Relaxed surfaces of CaRh2O4 (Pnma)

Miller indices refer to the conventional cell with roughly a = 9.0 Å, b = 3.0 Å, c = 10.7 Å. A slab's termination, or an adsorbate's site, needn't be the most stable one. Unless it was free, the lattice is the bulk crystal's, which may come from another functional.

A (100) slab with Rh8O18 beyond the crystal's formula (Ca8O50Rh24, net moment 4.4 μB), relaxed in r2SCAN:
82
Lattice="6.2328 0 0 0 10.7748 0 0 0 29.5884" pbc="T T F"
O 5.454 7.088 7.793
O 0.772 1.668 8.643
O 3.902 1.668 8.643
O 0.782 5.244 9.285
O 3.893 5.244 9.286
Rh 5.454 6.545 9.446
O 5.454 10.131 9.541
Rh 2.337 6.484 9.59
O 2.337 10.143 9.585
Rh 2.337 1.349 9.738
Rh 5.454 1.338 9.735
O 0.761 7.653 10.13
O 3.913 7.653 10.13
O 2.337 3.113 10.705
O 5.454 3.107 10.738
Rh 0.774 9.586 10.699
Rh 3.901 9.586 10.699
O 0.78 0.846 11.06
O 3.894 0.846 11.059
Rh 0.77 4.327 11.068
Rh 3.905 4.327 11.068
O 2.337 5.665 11.355
O 5.454 5.66 11.368
O 2.337 8.99 12.01
O 5.454 9.015 12.008
Ca 0.768 7.169 12.431
Ca 3.907 7.168 12.431
Ca 2.338 1.71 12.66
Ca 5.453 1.706 12.664
O 0.778 3.595 13.039
O 3.897 3.593 13.04
O 0.78 0.285 13.725
O 3.894 0.285 13.726
O 2.338 6.182 14.007
O 5.453 6.184 14.02
Rh 2.338 9.716 13.973
Rh 5.453 9.72 13.976
Rh 2.337 4.136 14.3
Rh 5.454 4.136 14.302
O 0.778 8.507 14.459
O 3.897 8.507 14.46
O 2.336 2.268 15.129
O 5.455 2.268 15.13
Rh 0.779 6.639 15.286
Rh 3.896 6.639 15.288
Rh 0.779 1.055 15.612
Rh 3.895 1.059 15.615
O 0.78 4.591 15.569
O 3.895 4.593 15.582
O 2.339 10.49 15.863
O 5.453 10.489 15.864
O 2.336 7.182 16.549
O 5.455 7.18 16.549
Ca 0.78 9.069 16.925
Ca 3.895 9.064 16.928
Ca 2.326 3.606 17.157
Ca 5.465 3.606 17.157
O 0.779 1.76 17.581
O 3.895 1.785 17.578
O 0.779 5.115 18.22
O 3.896 5.11 18.233
Rh 2.328 6.448 18.52
Rh 5.463 6.447 18.521
O 2.338 9.929 18.529
O 5.453 9.929 18.529
Rh 2.332 1.189 18.889
Rh 5.459 1.189 18.889
O 0.779 7.668 18.85
O 3.896 7.662 18.884
O 2.319 3.122 19.459
O 5.472 3.122 19.459
Rh 0.779 9.437 19.854
Rh 3.896 9.426 19.85
O 0.779 0.644 20.048
O 3.896 0.632 20.004
Rh 3.895 4.291 19.998
Rh 0.779 4.23 20.142
O 2.34 5.531 20.303
O 5.451 5.531 20.303
O 2.33 9.107 20.945
O 5.461 9.107 20.945
O 0.779 3.687 21.795

A (100) slab with Rh4O10 beyond the crystal's formula (Ca4O26Rh12, net moment 4.2 μB), relaxed in r2SCAN:
42
Lattice="3.1164 0 0 0 10.7748 0 0 0 29.5884" pbc="T T F"
O 2.337 7.095 7.816
O 0.779 1.66 8.639
O 0.779 5.227 9.271
Rh 2.337 6.527 9.459
O 2.337 10.138 9.573
Rh 2.337 1.344 9.733
O 0.779 7.639 10.139
O 2.337 3.112 10.696
Rh 0.779 9.579 10.699
O 0.779 0.843 11.058
Rh 0.779 4.332 11.06
O 2.337 5.65 11.375
O 2.337 8.998 12.009
Ca 0.779 7.137 12.43
Ca 2.337 1.711 12.657
O 0.779 3.595 13.03
O 0.779 0.285 13.725
O 2.337 6.185 14.025
Rh 2.337 9.715 13.975
Rh 2.337 4.136 14.294
O 0.779 8.506 14.462
O 2.337 2.269 15.127
Rh 0.779 6.639 15.294
Rh 0.779 1.06 15.614
O 0.779 4.59 15.563
O 2.337 10.49 15.863
O 2.337 7.18 16.558
Ca 0.779 9.064 16.932
Ca 2.337 3.638 17.158
O 0.779 1.777 17.579
O 0.779 5.125 18.213
Rh 2.337 6.443 18.528
O 2.337 9.931 18.53
Rh 2.337 1.196 18.89
O 0.779 7.663 18.893
O 2.337 3.135 19.45
Rh 0.779 9.43 19.855
O 0.779 0.636 20.016
Rh 0.779 4.248 20.129
O 2.337 5.548 20.317
O 2.337 9.115 20.949
O 0.779 3.68 21.773

A (100) slab with Rh4O8 beyond the crystal's formula (Ca4O24Rh12, net moment 2.1 μB), relaxed in r2SCAN:
40
Lattice="3.1164 0 0 0 10.7748 0 0 0 27.5318" pbc="T T F"
O 0.779 3.709 7.627
O 0.779 0.116 8.28
O 2.337 6.021 8.518
Rh 2.337 9.652 8.58
Rh 2.337 4.039 8.72
O 0.779 8.458 9.011
O 2.337 2.276 9.72
Rh 0.779 6.564 9.666
O 0.779 4.539 10.041
Rh 0.779 1.068 10.06
O 2.337 10.491 10.341
O 2.337 7.16 10.972
Ca 0.779 8.959 11.392
Ca 2.337 3.68 11.646
O 0.779 1.8 12.031
O 0.779 5.099 12.701
Rh 2.337 6.441 12.942
O 2.337 9.983 12.969
Rh 2.337 1.252 13.286
O 0.779 7.658 13.411
O 2.337 3.116 14.121
Rh 0.779 9.522 14.246
O 0.779 0.792 14.563
Rh 0.779 4.333 14.59
O 2.337 5.676 14.831
O 2.337 8.974 15.5
Ca 0.779 7.094 15.886
Ca 2.337 1.816 16.14
O 0.779 3.615 16.56
O 0.779 0.283 17.191
O 2.337 6.236 17.491
Rh 2.337 9.706 17.472
O 0.779 8.499 17.812
Rh 2.337 4.21 17.866
O 2.337 2.317 18.521
Rh 0.779 6.735 18.812
Rh 0.779 1.122 18.952
O 0.779 4.754 19.014
O 2.337 10.658 19.252
O 2.337 7.066 19.905

A (100) slab with Rh4O8 beyond the crystal's formula (Ca10O48Rh24), relaxed in r2SCAN:
82
Lattice="6.2328 0 0 0 10.7748 0 0 0 28.2865" pbc="T T F"
Ca 5.454 3.617 7.724
O 0.737 1.839 8.022
O 3.937 1.839 8.022
O 0.746 5.181 8.563
O 3.929 5.181 8.563
Rh 2.337 6.497 8.917
Rh 5.454 6.532 8.94
O 5.454 10.12 8.865
O 2.338 10.197 8.914
Rh 2.337 1.395 9.129
Rh 5.454 1.284 9.18
O 0.794 7.707 9.325
O 3.881 7.707 9.324
Rh 0.788 9.59 10.034
Rh 3.887 9.59 10.034
O 2.338 3.113 10.129
O 5.454 3.126 10.062
O 0.797 0.826 10.443
O 3.878 0.826 10.442
Rh 0.788 4.337 10.463
Rh 3.887 4.337 10.463
O 2.337 5.679 10.697
O 5.454 5.68 10.698
O 2.338 8.995 11.343
O 5.454 8.991 11.326
Ca 0.78 7.205 11.745
Ca 3.895 7.204 11.743
Ca 5.453 1.723 12.045
Ca 2.337 1.706 12.057
O 0.78 3.593 12.418
O 3.894 3.593 12.417
O 0.776 0.296 13.088
O 3.898 0.294 13.083
O 2.336 6.173 13.335
O 5.455 6.175 13.335
Rh 2.337 9.723 13.311
Rh 5.454 9.721 13.308
Rh 2.337 4.137 13.678
Rh 5.454 4.14 13.675
O 0.78 8.501 13.774
O 3.895 8.5 13.767
O 2.338 2.275 14.519
O 5.453 2.274 14.512
Rh 0.779 6.635 14.611
Rh 3.896 6.637 14.609
Rh 0.779 1.054 14.978
Rh 3.896 1.052 14.975
O 0.778 4.6 14.952
O 3.897 4.602 14.952
O 2.335 10.481 15.204
O 5.456 10.479 15.198
O 2.339 7.182 15.869
O 5.452 7.182 15.869
Ca 0.78 9.051 16.242
Ca 3.896 9.069 16.229
Ca 2.338 3.571 16.544
Ca 5.452 3.57 16.542
O 3.895 1.78 16.944
O 0.779 1.784 16.961
O 0.779 5.095 17.588
O 3.896 5.096 17.59
Rh 2.346 6.438 17.824
Rh 5.445 6.438 17.824
O 2.355 9.948 17.844
O 5.436 9.949 17.843
O 0.779 7.649 18.224
O 3.895 7.662 18.158
Rh 2.346 1.185 18.252
Rh 5.445 1.185 18.252
O 2.352 3.068 18.963
O 5.439 3.068 18.961
Rh 0.779 9.491 19.106
Rh 3.895 9.38 19.157
Rh 0.779 4.243 19.347
O 3.895 0.578 19.373
O 0.779 0.654 19.422
Rh 3.895 4.278 19.369
O 2.304 5.594 19.724
O 5.487 5.594 19.723
O 2.295 8.936 20.265
O 5.495 8.936 20.264
Ca 0.779 7.158 20.562

A (100) slab with CaO4 beyond the crystal's formula (Ca12O48Rh22), relaxed in r2SCAN:
82
Lattice="6.2328 0 0 0 10.7748 0 0 0 28.2865" pbc="T T F"
Ca 5.469 3.526 7.688
O 0.808 1.923 8.033
O 3.887 1.923 8.038
Ca 2.352 3.825 7.964
O 0.637 5.052 8.506
O 4.073 5.051 8.518
O 2.357 10.093 8.865
O 5.466 10.112 8.886
Rh 5.476 6.561 8.968
Rh 2.348 1.276 9.199
Rh 5.463 1.297 9.215
O 0.703 7.746 9.27
O 3.984 7.688 9.437
Rh 0.771 9.507 10.024
Rh 3.925 9.516 10.02
O 2.338 3.095 10.127
O 5.455 3.125 10.059
O 0.795 0.769 10.437
O 3.901 0.779 10.444
Rh 0.788 4.342 10.459
Rh 3.886 4.345 10.458
O 5.45 5.652 10.706
O 2.333 5.554 10.809
O 2.335 8.969 11.333
O 5.462 8.967 11.351
Ca 0.819 7.123 11.687
Ca 3.853 7.122 11.706
Ca 2.341 1.712 12.072
Ca 5.456 1.729 12.061
O 0.786 3.597 12.412
O 3.888 3.602 12.413
O 0.777 0.295 13.088
O 3.9 0.296 13.093
O 5.461 6.171 13.332
Rh 2.337 9.713 13.305
Rh 5.456 9.714 13.306
O 2.331 6.177 13.361
Rh 2.336 4.14 13.683
Rh 5.454 4.141 13.676
O 0.781 8.491 13.752
O 3.895 8.498 13.764
O 2.338 2.277 14.523
O 5.451 2.284 14.534
Rh 0.778 6.634 14.611
Rh 3.897 6.635 14.604
O 3.902 4.598 14.925
Rh 0.777 1.061 14.98
Rh 3.896 1.062 14.982
O 0.772 4.604 14.954
O 2.333 10.478 15.194
O 5.456 10.479 15.199
O 2.345 7.172 15.874
O 5.447 7.177 15.874
Ca 0.777 9.046 16.225
Ca 3.892 9.063 16.214
Ca 2.38 3.653 16.58
Ca 5.414 3.652 16.6
O 0.771 1.808 16.935
O 3.898 1.806 16.954
O 3.899 5.221 17.477
O 0.783 5.123 17.581
Rh 2.347 6.43 17.828
Rh 5.445 6.433 17.827
O 2.332 9.996 17.843
O 5.438 10.006 17.849
O 0.777 7.65 18.228
O 3.895 7.68 18.159
Rh 2.308 1.259 18.267
Rh 5.462 1.268 18.262
O 2.249 3.087 18.85
O 5.529 3.029 19.017
Rh 0.77 9.478 19.072
Rh 3.885 9.499 19.087
Rh 0.757 4.214 19.319
O 0.767 0.663 19.4
O 3.876 0.682 19.422
O 2.16 5.724 19.768
O 5.596 5.723 19.78
O 2.346 8.852 20.248
Ca 3.881 6.95 20.323
O 5.425 8.852 20.254
Ca 0.764 7.249 20.598

A (100) slab with CaO4 beyond the crystal's formula (Ca12O48Rh22, net moment 5.8 μB), relaxed in r2SCAN:
82
Lattice="6.2328 0 0 0 10.7748 0 0 0 28.2865" pbc="T T F"
Ca 5.454 3.522 7.7
O 0.802 1.94 8.043
O 3.873 1.941 8.043
Ca 2.337 3.83 7.969
O 0.615 5.068 8.516
O 4.059 5.068 8.516
O 2.338 10.104 8.847
O 5.455 10.11 8.861
Rh 5.454 6.571 8.964
Rh 2.337 1.283 9.204
Rh 5.454 1.301 9.222
O 3.984 7.75 9.294
O 0.687 7.754 9.283
Rh 0.757 9.516 10.008
Rh 3.92 9.516 10.008
O 2.337 3.112 10.133
O 5.453 3.137 10.078
O 0.785 0.767 10.449
O 3.89 0.767 10.449
Rh 0.788 4.361 10.464
Rh 3.886 4.361 10.463
O 5.453 5.675 10.714
O 2.336 5.583 10.801
O 2.338 8.971 11.322
O 5.454 8.954 11.342
Ca 0.818 7.135 11.708
Ca 3.855 7.134 11.709
Ca 2.337 1.714 12.07
Ca 5.454 1.729 12.058
O 0.787 3.603 12.412
O 3.888 3.608 12.412
O 0.776 0.299 13.093
O 3.899 0.3 13.094
O 5.459 6.172 13.332
Rh 2.337 9.717 13.303
Rh 5.454 9.715 13.303
O 2.332 6.178 13.359
Rh 2.337 4.142 13.683
Rh 5.455 4.142 13.674
O 0.781 8.493 13.754
O 3.894 8.494 13.752
O 2.339 2.281 14.534
O 5.452 2.282 14.533
Rh 0.778 6.633 14.612
Rh 3.896 6.633 14.604
O 3.901 4.597 14.927
Rh 0.778 1.06 14.983
Rh 3.896 1.058 14.983
O 0.774 4.602 14.955
O 2.334 10.475 15.192
O 5.457 10.475 15.194
O 2.345 7.167 15.875
O 5.446 7.171 15.875
Ca 0.779 9.045 16.229
Ca 3.896 9.061 16.216
Ca 2.378 3.641 16.577
Ca 5.414 3.64 16.578
O 0.778 1.821 16.945
O 3.895 1.804 16.965
O 3.897 5.192 17.485
O 0.78 5.1 17.573
Rh 2.347 6.414 17.823
Rh 5.445 6.414 17.822
O 2.343 10.008 17.837
O 5.448 10.008 17.837
O 0.78 7.638 18.208
O 3.896 7.663 18.153
Rh 2.313 1.259 18.279
Rh 5.476 1.259 18.278
O 2.248 3.025 18.993
O 5.546 3.021 19.004
Rh 0.779 9.474 19.065
Rh 3.895 9.492 19.082
Rh 0.779 4.203 19.322
O 0.778 0.665 19.426
O 3.894 0.671 19.439
O 2.174 5.707 19.77
O 5.617 5.707 19.77
O 2.36 8.834 20.243
O 5.431 8.834 20.244
Ca 3.896 6.945 20.318
Ca 0.779 7.252 20.586

A (100) slab with CaO2 beyond the crystal's formula (Ca6O22Rh10, net moment 2 μB), relaxed in r2SCAN:
38
Lattice="3.1164 0 0 0 10.7748 0 0 0 27.8331" pbc="T T F"
O 2.337 2.324 7.844
Rh 0.779 1.094 8.112
O 2.337 10.579 8.152
O 2.337 7.369 9.118
Ca 0.779 8.972 9.132
Ca 2.337 3.661 9.615
O 0.779 1.752 9.988
O 0.779 5.141 10.47
Rh 2.337 6.525 10.851
O 2.337 9.948 10.888
Rh 2.337 1.193 11.202
O 0.779 7.606 11.492
O 2.337 3.088 11.952
Rh 0.779 9.495 12.163
Rh 0.779 4.305 12.429
O 0.779 0.763 12.463
O 2.337 5.612 12.725
O 2.337 8.954 13.464
Ca 0.779 7.072 13.8
Ca 2.337 1.685 14.033
O 0.779 3.567 14.369
O 0.779 0.224 15.108
O 2.337 6.15 15.37
Rh 2.337 9.693 15.404
Rh 2.337 4.108 15.671
O 0.779 8.476 15.881
O 2.337 2.218 16.341
Rh 0.779 6.58 16.631
O 0.779 4.561 16.945
Rh 0.779 1.138 16.983
O 2.337 10.528 17.363
O 2.337 7.14 17.845
Ca 0.779 9.048 18.218
O 0.779 1.981 18.715
Ca 2.337 3.584 18.701
O 0.779 5.192 19.681
Rh 2.337 6.481 19.721
O 0.779 7.711 19.989
